Relaxed structures: InAs/Al0.5625Ga0.4375P0.3125Sb0.6875 on InP(001)

Each layer is strained to the substrate's lattice, and an alloy is one quasirandom cell.

Bulk Al0.5625Ga0.4375P0.3125Sb0.6875, strained in its (001) plane (9 Al, 7 Ga, 5 P and 11 Sb atoms), relaxed in r2SCAN+rVV10:
32
Lattice="8.3226 0 0 0 8.3226 0 0 0 11.9077" pbc="T T T"
Ga 0.12 4.287 0.761
Ga 3.993 4.146 0.91
Al 0.023 8.202 0.87
Ga 4.146 0.009 0.983
P 2.044 -0.001 2.228
P 6.288 0.011 2.21
P 2.012 4.161 2.233
Sb 6.267 4.163 2.237
Al 2.062 6.245 3.465
Ga 1.959 2.072 3.574
Al 6.247 6.409 3.588
Al 6.396 1.929 3.666
P 0.03 2.045 5.051
Sb 4.146 2.066 5.111
Sb 0.029 6.255 5.106
Sb 4.122 6.265 5.088
Al 0.028 0.156 6.52
Al 0.004 3.986 6.477
Ga 4.158 4.193 6.667
Al 4.137 8.298 6.716
Sb 2.026 4.167 8.187
Sb 6.301 4.179 8.17
Sb 2.015 8.31 8.212
Sb 6.308 8.306 8.196
Ga 2.081 2.068 9.718
Al 6.244 2.092 9.739
Ga 1.913 6.256 9.822
Al 6.438 6.234 9.861
Sb 0.028 2.072 11.282
Sb 4.133 2.065 11.288
P 0.037 6.266 11.312
Sb 4.137 6.251 11.275

A superlattice of the two layers (13 Al, 24 As, 11 Ga, 24 In, 9 P and 15 Sb atoms), relaxed in r2SCAN:
96
Lattice="8.3226 0 0 0 8.3226 0 0 0 36.7851" pbc="T T T"
In 8.316 4.011 0.639
In 0.042 0.122 0.704
In 4.109 0.035 0.832
In 4.164 4.126 0.764
As 6.272 0.034 2.303
As 2.043 4.12 2.296
As 6.276 4.118 2.3
As 2.038 0.037 2.39
In 6.242 2.075 3.937
In 2.045 6.215 3.888
In 6.273 6.239 3.862
In 2.075 2.105 3.966
As 4.165 6.235 5.445
As 4.167 2.085 5.526
As 8.312 2.086 5.536
As 8.313 6.235 5.507
In 4.163 4.182 7.086
In 8.318 4.167 7.111
In 4.16 8.3 7.077
In 8.322 8.315 7.101
As 2.086 4.167 8.685
As 6.234 4.168 8.684
As 2.086 8.316 8.684
As 6.234 8.316 8.681
In 2.083 2.081 10.275
In 6.239 2.084 10.265
In 2.081 6.242 10.282
In 6.24 6.239 10.273
As 4.167 2.089 11.862
As 8.316 2.088 11.864
As 4.167 6.236 11.865
As 8.315 6.235 11.862
In 4.185 0 13.437
In 8.297 8.318 13.442
In 4.163 4.163 13.464
In 8.321 4.167 13.468
As 2.083 8.314 14.977
As 2.085 4.172 15.056
As 6.239 4.172 15.068
As 6.237 8.316 15.066
In 2.075 2.041 16.577
In 6.247 2.085 16.647
In 2.1 6.285 16.613
In 6.228 6.242 16.681
As 0.034 2.056 18.205
As 4.126 2.06 18.201
As 0.037 6.28 18.23
As 4.128 6.265 18.286
Ga 0.125 4.156 19.509
Al 0.02 0.021 19.62
Ga 4.142 0.049 19.65
Ga 4.017 4.118 19.566
P 2.061 0.037 20.944
P 6.269 0.057 20.928
P 2.048 4.127 20.937
Sb 6.257 4.137 20.956
Al 2.068 6.245 22.148
Ga 1.993 2.074 22.327
Al 6.25 6.419 22.271
Al 6.373 1.936 22.427
P 0.034 2.048 23.784
Sb 0.033 6.257 23.803
Sb 4.127 6.27 23.792
Sb 4.148 2.068 23.895
Al 0.006 3.996 25.209
Al 0.031 0.15 25.25
Ga 4.161 4.218 25.413
Al 4.138 8.279 25.463
Sb 2.025 4.173 26.933
Sb 6.307 4.184 26.917
Sb 6.312 8.3 26.942
Sb 2.013 8.306 26.96
Ga 2.082 2.07 28.473
Al 6.243 2.091 28.491
Al 6.44 6.234 28.619
Ga 1.912 6.254 28.582
Sb 0.025 2.071 30.046
Sb 4.139 6.247 30.043
Sb 4.135 2.068 30.057
P 0.035 6.264 30.072
Ga 0.115 4.291 31.445
Al 0.021 8.192 31.546
Ga 3.996 4.149 31.605
Ga 4.146 0.005 31.666
P 2.006 4.166 32.925
Sb 6.272 4.166 32.946
P 2.035 8.309 32.915
P 6.295 8.321 32.9
Al 2.067 6.244 34.181
Ga 1.923 2.062 34.271
Al 6.234 6.417 34.315
Al 6.426 1.913 34.365
Sb 4.144 2.048 35.725
P 0.029 2.031 35.765
Sb 0.028 6.259 35.818
Sb 4.114 6.273 35.821
